Relaxed surfaces of SnV3W13As (I4mm)

Miller indices refer to the conventional cell with roughly a = 3.1 Å, c = 57.8 Å. A slab's termination, or an adsorbate's site, needn't be the most stable one. Unless it was free, the lattice is the bulk crystal's, which may come from another functional.

A (001) slab (1 As, 1 Sn, 3 V and 13 W atoms), relaxed in PBEsol with the first 12 atoms held:
18
Lattice="3.142 0 0 0 3.142 0 0 0 40.8895" pbc="T T F"
W 1.571 1.571 12.012
W 0 0 13.585
W 1.571 1.571 15.168
W 0 0 16.75
W 1.571 1.571 18.335
W 0 0 19.906
V 1.571 1.571 21.409
W 0 0 22.914
W 1.571 1.571 24.482
W 0 0 26.072
W 1.571 1.571 27.649
W 0 0 29.225
Sn 0 0 7.314
V 1.571 1.571 9.037
W 0 0 10.424
W 1.571 1.571 30.796
V 0 0 32.28
As 1.571 1.571 33.506

A (110) slab (5 As, 5 Sn, 15 V and 65 W atoms), relaxed in PBEsol:
90
Lattice="4.4435 0 0 -2.2218 28.851 0 0 0 23.627" pbc="T T F"
Sn 0 0.426 6.769
As 2.222 25.647 6.859
V 2.222 1.848 7.428
W 0 3.232 7.443
W 2.222 4.747 7.442
W 0 6.31 7.413
W 2.222 7.857 7.415
W 0 9.409 7.405
W 2.222 10.971 7.433
W 2.222 17.046 7.435
W 0 18.604 7.411
W 2.222 20.145 7.416
W 0 21.701 7.43
W 2.222 23.176 7.446
W 0 12.527 7.455
V 2.222 14.007 7.51
W 0 15.506 7.456
V 0 24.689 7.455
Sn 2.222 0.032 9.447
V 0 1.724 9.503
As 0 26.088 9.514
W 2.222 3.148 9.604
W 0 4.728 9.599
W 2.222 6.281 9.591
W 0 7.846 9.579
W 2.222 9.402 9.579
W 0 10.967 9.588
W 2.222 12.516 9.606
V 0 14.014 9.613
W 2.222 15.507 9.608
W 0 17.062 9.595
W 2.222 18.625 9.583
W 0 20.197 9.595
W 2.222 21.744 9.611
W 0 23.319 9.581
V 2.222 24.832 9.557
Sn 0 0.051 11.814
V 2.222 1.656 11.814
W 0 3.094 11.814
W 2.222 4.69 11.814
W 0 6.258 11.814
W 2.222 7.834 11.814
W 0 9.393 11.814
W 2.222 10.961 11.814
W 0 12.52 11.814
V 2.222 14.015 11.814
W 0 15.511 11.814
W 2.222 17.071 11.814
W 0 18.643 11.814
W 2.222 20.217 11.814
W 0 21.801 11.814
W 2.222 23.369 11.814
V 0 24.91 11.814
As 2.222 26.095 11.814
W 2.222 3.148 14.023
W 0 4.728 14.028
W 2.222 6.281 14.036
W 0 7.846 14.048
W 2.222 9.402 14.048
W 0 10.967 14.039
W 2.222 12.516 14.021
V 0 14.014 14.014
W 2.222 15.507 14.019
W 0 17.062 14.032
W 2.222 18.625 14.044
W 0 20.197 14.032
W 2.222 21.744 14.016
W 0 23.319 14.046
V 0 1.724 14.124
V 2.222 24.832 14.07
As 0 26.088 14.113
Sn 2.222 0.032 14.18
V 2.222 14.007 16.117
V 2.222 1.848 16.199
W 0 3.232 16.184
W 2.222 4.747 16.185
W 0 6.31 16.214
W 2.222 7.857 16.212
W 0 9.409 16.222
W 2.222 10.971 16.194
W 0 12.527 16.172
W 0 15.506 16.171
W 2.222 17.046 16.192
W 0 18.604 16.216
W 2.222 20.145 16.211
W 0 21.701 16.197
W 2.222 23.176 16.181
V 0 24.689 16.172
As 2.222 25.647 16.768
Sn 0 0.426 16.858

A (114) slab (5 As, 5 Sn, 15 V and 65 W atoms), relaxed in PBEsol with the first 38 atoms held:
90
Lattice="4.4435 0 0 2.2218 29.1912 0 0 0 27.5039" pbc="T T F"
W 2.222 10.683 11.474
V 4.444 12.168 11.703
Sn 2.222 27.145 11.762
W 2.222 13.656 11.932
V 4.444 28.763 12.011
W 4.444 0.98 12.228
W 4.444 15.205 12.171
W 2.222 16.776 12.413
W 2.222 2.542 12.468
W 4.444 4.096 12.708
W 4.444 18.335 12.653
W 2.222 5.661 12.949
W 2.222 19.893 12.893
W 4.444 21.433 13.13
W 4.444 7.225 13.19
W 2.222 8.791 13.431
V 2.222 22.923 13.359
As 4.444 24.137 13.546
W 4.444 10.344 13.67
V 2.222 11.83 13.899
Sn 4.444 26.807 13.958
W 4.444 13.318 14.128
V 2.222 28.425 14.207
W 2.222 0.642 14.424
W 2.222 14.867 14.367
W 4.444 16.438 14.609
W 4.444 2.203 14.664
W 2.222 17.997 14.849
W 2.222 3.758 14.904
W 4.444 5.323 15.145
W 4.444 19.555 15.089
W 2.222 21.095 15.326
W 2.222 6.886 15.385
W 4.444 8.453 15.627
V 4.444 22.585 15.555
As 2.222 23.799 15.742
W 2.222 10.006 15.866
V 4.444 11.491 16.095
Sn 2.222 28.566 6.642
V 2.222 0.509 7.654
W 4.444 1.861 7.93
W 2.222 3.347 8.16
W 4.444 4.889 8.382
W 2.222 6.412 8.621
W 4.444 7.946 8.85
W 2.222 9.488 9.108
W 4.444 11.031 9.363
Sn 4.444 27.607 9.398
V 2.222 12.498 9.637
V 4.444 0.013 9.72
W 4.444 13.999 9.819
W 2.222 1.402 10.036
W 2.222 15.536 10.047
W 4.444 2.966 10.296
W 4.444 17.084 10.265
W 2.222 4.499 10.527
W 2.222 18.622 10.503
W 4.444 6.052 10.758
W 4.444 20.171 10.752
As 2.222 24.236 10.878
W 2.222 7.593 10.994
W 2.222 21.647 10.995
W 4.444 9.147 11.237
V 4.444 23.136 11.268
W 2.222 12.964 16.303
V 4.444 28.201 16.321
W 4.444 0.393 16.543
W 4.444 14.504 16.55
Sn 2.222 26.668 16.646
W 2.222 1.901 16.791
W 2.222 16.043 16.799
W 4.444 3.457 17.047
W 4.444 17.602 17.035
W 2.222 5.004 17.276
W 2.222 19.127 17.251
W 4.444 6.547 17.522
W 4.444 20.688 17.548
W 2.222 8.107 17.745
V 2.222 22.167 17.771
W 4.444 9.655 17.974
As 4.444 23.354 18.042
V 2.222 11.139 18.155
W 4.444 12.621 18.43
W 2.222 14.137 18.68
W 4.444 15.672 18.942
W 2.222 17.185 19.176
W 4.444 18.712 19.411
W 2.222 20.167 19.616
V 4.444 21.654 19.874
As 2.222 22.446 20.644

A (112) slab (5 As, 5 Sn, 15 V and 65 W atoms), relaxed in PBEsol with the first 33 atoms held:
90
Lattice="4.4435 0 0 0 28.9364 0 0 0 25.6085" pbc="T T F"
W 2.222 14.97 10.779
W 0 16.533 10.899
W 2.222 18.118 11.021
W 0 19.69 11.142
W 2.222 21.262 11.263
W 0 22.816 11.383
V 2.222 24.319 11.499
As 0 25.544 11.593
Sn 0 28.237 11.8
V 2.222 0.932 11.926
W 0 2.354 12.035
W 2.222 3.929 12.157
W 0 5.497 12.278
W 2.222 7.076 12.399
W 0 8.653 12.521
W 2.222 10.234 12.642
W 0 11.8 12.763
V 2.222 13.298 12.878
W 0 14.799 12.994
W 2.222 16.362 13.114
W 0 17.948 13.236
W 2.222 19.52 13.357
W 0 21.092 13.478
W 2.222 22.645 13.598
V 0 24.149 13.714
As 2.222 25.373 13.808
Sn 2.222 28.067 14.016
V 0 0.762 14.141
W 2.222 2.183 14.251
W 0 3.758 14.372
W 2.222 5.326 14.493
W 0 6.905 14.614
W 2.222 8.482 14.736
Sn 0 0.22 6.703
V 2.222 1.488 7.564
W 0 2.869 7.693
W 2.222 4.378 7.809
W 0 5.939 7.905
W 2.222 7.482 8.029
W 0 9.033 8.142
W 2.222 10.595 8.291
W 0 12.154 8.431
V 2.222 13.636 8.592
W 0 15.151 8.652
W 2.222 16.702 8.757
W 0 18.262 8.857
As 2.222 25.418 8.913
W 2.222 19.813 8.976
W 0 21.375 9.107
W 2.222 22.859 9.234
V 0 24.364 9.397
Sn 2.222 28.411 9.403
V 0 1.164 9.621
W 2.222 2.595 9.832
W 0 4.172 9.957
W 2.222 5.725 10.071
W 0 7.29 10.182
W 2.222 8.849 10.304
W 0 10.417 10.432
W 2.222 11.971 10.568
V 0 13.472 10.683
W 0 10.049 14.852
W 2.222 11.608 14.956
V 0 13.11 15.065
W 2.222 14.605 15.182
W 0 16.161 15.317
W 2.222 17.722 15.451
W 0 19.292 15.567
W 2.222 20.836 15.667
W 0 22.408 15.834
V 2.222 23.924 15.964
As 0 25.169 16.137
V 2.222 0.699 16.264
W 0 2.087 16.383
W 2.222 3.614 16.514
W 0 5.184 16.654
Sn 0 28.11 16.688
W 2.222 6.745 16.763
W 0 8.3 16.894
W 2.222 9.875 16.991
W 0 11.438 17.092
V 2.222 12.93 17.153
W 0 14.428 17.323
W 2.222 15.963 17.464
W 0 17.518 17.614
W 2.222 19.049 17.733
W 0 20.598 17.844
W 2.222 22.064 17.942
V 0 23.575 18.065
As 2.222 24.441 18.751

A (116) slab (5 As, 5 Sn, 15 V and 65 W atoms), relaxed in PBEsol with the first 51 atoms held:
90
Lattice="4.4435 0 0 0 29.6109 0 0 0 29.285" pbc="T T F"
W 2.222 5.622 11.646
Sn 0 25.594 11.699
W 2.222 16.741 11.935
W 0 7.166 12.003
V 2.222 27.188 12.068
W 0 18.277 12.289
W 2.222 8.698 12.357
W 0 28.577 12.389
W 2.222 19.796 12.64
W 2.222 0.505 12.744
V 0 10.162 12.695
W 2.222 11.628 13.034
V 0 21.265 12.98
W 0 2.038 13.098
As 2.222 22.461 13.256
W 0 13.156 13.387
W 2.222 3.581 13.455
W 2.222 14.705 13.744
W 0 5.122 13.811
Sn 2.222 25.094 13.864
W 0 16.241 14.099
W 2.222 6.666 14.168
V 0 26.688 14.233
W 0 8.197 14.521
W 2.222 17.777 14.454
W 2.222 28.077 14.553
W 0 19.296 14.805
W 0 0.005 14.909
V 2.222 9.662 14.86
V 2.222 20.765 15.144
W 0 11.128 15.198
W 2.222 1.538 15.263
As 0 21.961 15.421
W 0 3.08 15.619
W 2.222 12.656 15.551
W 0 14.205 15.909
W 2.222 4.622 15.976
Sn 0 24.593 16.029
W 0 6.166 16.332
W 2.222 15.741 16.264
V 2.222 26.188 16.397
W 0 17.277 16.619
W 2.222 7.697 16.686
W 0 27.577 16.718
V 0 9.161 17.024
W 2.222 18.795 16.97
W 2.222 29.116 17.074
V 0 20.265 17.309
W 0 1.038 17.428
W 2.222 10.628 17.363
As 2.222 21.461 17.586
Sn 0 27.428 6.666
V 2.222 28.483 7.758
W 0 0.184 8.159
W 2.222 1.644 8.498
W 0 3.156 8.837
W 2.222 4.65 9.189
Sn 2.222 26.297 9.358
W 0 6.159 9.537
V 0 27.829 9.794
W 2.222 7.677 9.914
W 2.222 29.176 10.222
W 0 9.198 10.282
W 0 1.097 10.609
V 2.222 10.649 10.664
W 2.222 2.6 10.952
W 0 12.136 10.96
W 0 4.127 11.297
W 2.222 13.669 11.301
W 0 15.206 11.631
W 2.222 2.582 17.723
W 0 12.133 17.706
W 0 4.103 18.075
W 2.222 13.651 18.065
W 2.222 5.657 18.414
W 0 15.181 18.416
W 2.222 16.688 18.743
W 0 7.186 18.759
V 2.222 8.659 19.054
W 0 18.214 19.159
W 0 10.114 19.444
V 2.222 19.677 19.494
W 2.222 11.609 19.811
As 0 20.809 19.857
W 0 13.119 20.178
W 2.222 14.608 20.524
W 0 16.109 20.869
W 2.222 17.543 21.18
V 0 18.999 21.562
As 2.222 19.724 22.398

A (105) slab (4 As, 4 Sn, 12 V and 52 W atoms), relaxed in PBEsol with the first 28 atoms held:
72
Lattice="3.142 0 0 -1.571 29.9012 0 0 0 26.5539" pbc="T T F"
V 0 27.75 10.983
V 1.571 10.641 11.209
As 1.571 23.151 11.359
W 0 5.732 11.501
W 0 18.595 11.747
W 1.571 0.748 11.772
W 1.571 13.606 12.017
Sn 1.571 25.758 12.069
W 0 8.778 12.33
W 1.571 3.793 12.601
V 0 21.554 12.552
W 1.571 16.661 12.848
W 1.571 28.712 12.873
W 0 11.681 13.121
W 1.571 6.849 13.433
W 0 1.853 13.701
W 1.571 19.686 13.672
W 0 14.727 13.95
V 0 26.924 14.014
V 1.571 9.815 14.241
As 1.571 22.326 14.391
W 0 4.907 14.533
W 0 17.77 14.778
W 0 29.824 14.804
W 1.571 12.78 15.048
Sn 1.571 24.933 15.1
W 0 7.953 15.362
V 0 20.728 15.584
W 1.571 8.414 7.564
W 0 3.484 7.818
W 1.571 21.28 7.857
V 0 28.894 8.037
W 0 16.326 8.059
As 1.571 23.845 8.069
V 1.571 11.422 8.411
W 0 6.59 8.456
W 1.571 1.596 8.718
W 0 19.403 8.709
Sn 1.571 26.706 8.775
W 1.571 14.494 8.974
W 0 9.595 9.309
W 1.571 4.633 9.549
V 0 22.359 9.49
W 1.571 17.497 9.804
W 1.571 29.584 9.871
W 0 12.531 10.067
W 1.571 7.658 10.426
W 0 2.691 10.686
W 1.571 20.49 10.663
W 0 15.543 10.932
W 1.571 2.99 15.622
W 1.571 15.814 15.865
W 1.571 27.923 15.871
W 0 10.873 16.121
W 1.571 6.019 16.515
W 0 1.044 16.749
W 1.571 18.792 16.669
W 0 13.85 17.027
V 0 26.13 17.084
V 1.571 9.013 17.162
W 0 4.051 17.585
As 1.571 21.33 17.606
W 0 16.872 17.833
W 0 29.022 17.827
W 1.571 11.891 18.075
W 0 7.335 18.269
V 0 19.564 18.447
W 1.571 2.216 18.485
Sn 1.571 24.153 18.478
W 1.571 15.03 18.748
W 1.571 27.139 18.674
W 0 9.934 18.924

A (107) slab (4 As, 4 Sn, 12 V and 52 W atoms), relaxed in PBEsol with the first 28 atoms held:
72
Lattice="3.142 0 0 -1.571 30.8759 0 0 0 26.3927" pbc="T T F"
W 0 21.525 11.128
As 1.571 26.098 11.189
V 0 30.711 11.266
W 0 4.672 11.429
W 1.571 9.671 11.653
W 0 14.509 11.816
W 1.571 19.493 12.034
V 0 24.39 12.22
Sn 1.571 28.622 12.151
W 1.571 2.643 12.337
W 0 7.63 12.556
V 1.571 12.543 12.748
W 0 17.46 12.941
W 0 0.607 13.242
W 1.571 22.422 13.151
W 1.571 5.592 13.461
W 0 10.579 13.681
W 1.571 15.415 13.842
W 0 20.406 14.064
As 1.571 24.978 14.125
V 0 29.591 14.202
W 0 3.553 14.365
W 1.571 8.552 14.589
W 0 13.39 14.752
W 1.571 18.374 14.97
Sn 1.571 27.503 15.087
V 0 23.271 15.156
W 1.571 1.524 15.273
W 0 2.82 7.569
W 1.571 7.788 7.755
W 0 12.822 8.07
W 1.571 17.554 8.156
As 1.571 27.065 8.194
V 1.571 1.08 8.321
W 0 22.597 8.376
W 0 5.883 8.488
W 1.571 10.85 8.73
W 0 15.632 8.894
Sn 1.571 29.724 8.969
W 1.571 20.653 9.09
V 0 25.47 9.338
W 1.571 3.808 9.398
W 0 8.789 9.587
V 1.571 13.666 9.861
W 0 18.584 9.974
W 1.571 23.536 10.207
W 0 1.739 10.331
W 1.571 6.72 10.536
W 0 11.686 10.769
W 1.571 16.537 10.932
W 0 6.507 15.484
V 1.571 11.427 15.643
W 0 16.331 15.868
W 1.571 21.279 16.071
W 1.571 30.391 16.132
W 1.571 4.435 16.429
W 0 9.449 16.613
W 1.571 14.273 16.79
W 0 19.218 17.007
As 1.571 23.805 17.228
V 0 28.691 17.223
W 0 2.386 17.305
W 1.571 7.371 17.515
W 0 12.259 17.645
W 1.571 17.162 17.918
W 1.571 0.383 18.021
V 0 21.954 18.04
Sn 1.571 26.517 18.016
W 0 5.448 18.254
V 1.571 10.42 18.353
W 0 15.249 18.641
W 1.571 20.184 18.825

A (103) slab (4 As, 4 Sn, 12 V and 52 W atoms), relaxed in PBEsol with the first 27 atoms held:
72
Lattice="3.142 0 0 -1.571 29.2335 0 0 0 26.937" pbc="T T F"
W 0 13.805 11.258
As 1.571 24.524 11.417
W 1.571 5.906 11.56
W 0 16.921 11.767
Sn 1.571 27.191 11.853
W 1.571 9.032 12.07
W 0 0.979 12.347
W 0 20.033 12.276
V 1.571 12.066 12.566
V 0 23.059 12.77
W 0 4.09 12.855
W 1.571 15.099 13.061
W 0 7.214 13.365
W 1.571 18.224 13.572
V 0 28.552 13.667
W 0 10.33 13.874
W 1.571 21.318 14.077
W 1.571 2.285 14.152
W 0 13.298 14.359
As 1.571 24.018 14.518
W 1.571 5.4 14.661
W 0 16.414 14.868
Sn 1.571 26.684 14.954
W 1.571 8.525 15.171
W 0 0.472 15.447
W 0 19.526 15.376
V 1.571 11.559 15.667
V 1.571 0.843 7.478
W 1.571 19.179 7.557
W 0 11.462 7.924
W 1.571 3.22 7.988
As 1.571 24.853 8.017
W 1.571 22.307 8.068
W 0 14.119 8.303
Sn 1.571 27.893 8.38
W 1.571 6.386 8.591
W 0 17.444 8.642
W 1.571 9.601 8.966
W 0 20.513 9.175
W 0 1.55 9.323
V 1.571 12.56 9.578
V 0 23.567 9.601
W 0 4.642 9.714
W 1.571 15.605 9.907
W 0 7.743 10.199
W 1.571 18.714 10.477
V 0 29.015 10.503
W 0 10.813 10.809
W 1.571 21.811 11.006
W 1.571 2.817 11.086
W 0 3.59 15.916
V 0 22.597 15.923
W 1.571 14.608 16.137
W 0 6.709 16.456
W 1.571 17.692 16.705
V 0 28.06 16.86
W 0 9.801 16.999
W 1.571 20.746 17.123
W 1.571 1.799 17.283
W 0 12.798 17.443
W 1.571 4.88 17.784
As 1.571 23.323 17.885
W 0 15.875 17.987
W 1.571 7.953 18.287
W 0 19.067 18.429
W 1.571 29.197 18.362
V 1.571 11.071 18.526
Sn 1.571 26.271 18.534
W 0 3.12 18.913
V 0 21.551 18.885
W 1.571 14.151 19.056
W 0 6.252 19.392

A (101) slab (4 As, 4 Sn, 12 V and 52 W atoms), relaxed in PBEsol with the first 26 atoms held:
72
Lattice="3.142 0 0 -1.571 28.8938 0 0 0 27.1179" pbc="T T F"
V 1.571 1.361 11.483
W 1.571 4.362 11.647
W 1.571 7.513 11.818
W 1.571 10.676 11.991
V 1.571 13.745 12.158
W 1.571 16.814 12.325
W 1.571 19.976 12.497
W 1.571 23.106 12.667
As 1.571 25.838 12.816
Sn 1.571 28.535 12.963
W 0 2.699 13.13
W 0 5.847 13.301
W 0 9.007 13.473
W 0 12.159 13.645
W 0 15.163 13.808
W 0 18.316 13.98
W 0 21.464 14.151
V 0 24.526 14.318
V 1.571 1.19 14.621
W 1.571 4.191 14.784
W 1.571 7.343 14.956
W 1.571 10.505 15.128
V 1.571 13.574 15.295
W 1.571 16.643 15.462
W 1.571 19.805 15.634
W 1.571 22.935 15.805
W 0 12.643 7.601
W 0 15.252 7.716
W 0 18.657 7.862
W 0 21.85 7.927
V 0 24.316 8.024
V 1.571 2.06 8.281
W 1.571 4.474 8.535
W 1.571 7.668 8.814
W 1.571 10.899 8.848
W 1.571 16.967 9.143
V 1.571 13.909 9.174
W 1.571 20.099 9.319
As 1.571 25.85 9.376
Sn 0 0.02 9.467
W 1.571 23.164 9.598
W 0 2.95 10.04
W 0 6.056 10.116
W 0 9.19 10.269
W 0 12.305 10.546
W 0 15.345 10.723
W 0 18.465 10.852
W 0 21.586 11.051
V 0 24.744 11.128
As 1.571 25.636 15.982
W 0 2.548 16.242
Sn 1.571 28.384 16.218
W 0 5.688 16.397
W 0 8.838 16.601
W 0 11.964 16.803
W 0 14.996 16.946
W 0 18.134 17.167
W 0 21.258 17.298
V 0 24.325 17.534
V 1.571 1.08 17.879
W 1.571 4.055 17.937
W 1.571 7.165 18.118
V 1.571 13.38 18.196
W 1.571 10.268 18.289
W 1.571 16.476 18.453
W 1.571 19.668 18.652
W 1.571 22.745 18.787
W 0 2.378 19.231
As 1.571 25.243 19.324
W 0 5.533 19.43
W 0 8.697 19.571
Sn 1.571 28.238 19.609

A (109) slab (4 As, 4 Sn, 12 V and 52 W atoms), relaxed in PBEsol with the first 27 atoms held:
72
Lattice="3.142 0 0 -1.571 32.1294 0 0 0 26.07" pbc="T T F"
V 1.571 9.135 10.984
W 1.571 2.148 11.059
V 0 27.362 11.169
V 0 20.981 11.541
W 0 14.013 11.625
W 0 7.094 11.733
W 0 0.034 11.773
Sn 1.571 25.201 11.859
W 1.571 11.894 12.336
W 1.571 18.935 12.288
W 1.571 4.992 12.453
W 0 30.06 12.491
W 0 16.845 13.013
W 0 9.795 13.057
W 0 2.877 13.166
W 1.571 27.95 13.207
As 1.571 21.392 13.492
W 1.571 14.738 13.73
V 1.571 7.752 13.805
W 1.571 0.765 13.88
V 0 25.979 13.99
W 0 12.63 14.447
V 0 19.598 14.362
W 0 5.711 14.555
W 1.571 30.781 14.594
Sn 1.571 23.818 14.681
W 1.571 17.553 15.109
W 0 19.526 7.574
W 0 5.575 7.715
As 1.571 24.022 7.779
W 1.571 30.671 7.757
W 1.571 17.52 8.148
W 1.571 3.583 8.281
V 0 28.878 8.342
V 1.571 10.382 8.392
V 0 22.313 8.738
Sn 1.571 26.6 8.793
W 0 8.492 8.935
W 0 15.422 8.859
W 0 1.496 8.959
W 1.571 13.308 9.534
W 1.571 20.303 9.462
W 1.571 6.384 9.624
W 0 31.489 9.668
W 0 11.19 10.226
W 0 18.211 10.218
W 0 4.255 10.366
W 1.571 29.335 10.412
As 1.571 22.777 10.617
W 1.571 16.109 10.91
W 1.571 10.525 15.151
W 1.571 3.61 15.256
W 0 28.712 15.293
W 0 8.434 15.834
W 0 15.404 15.842
W 0 1.474 16.017
W 1.571 26.62 15.972
W 1.571 13.298 16.548
As 1.571 19.949 16.483
V 1.571 6.37 16.577
W 0 31.465 16.713
V 0 24.83 16.919
V 0 18.035 17.135
W 0 11.183 17.217
W 0 4.302 17.363
W 1.571 29.377 17.367
Sn 1.571 22.584 17.511
W 1.571 16.196 17.74
W 1.571 2.325 17.926
W 1.571 9.09 17.901
W 0 27.298 17.921
W 0 7.059 18.407
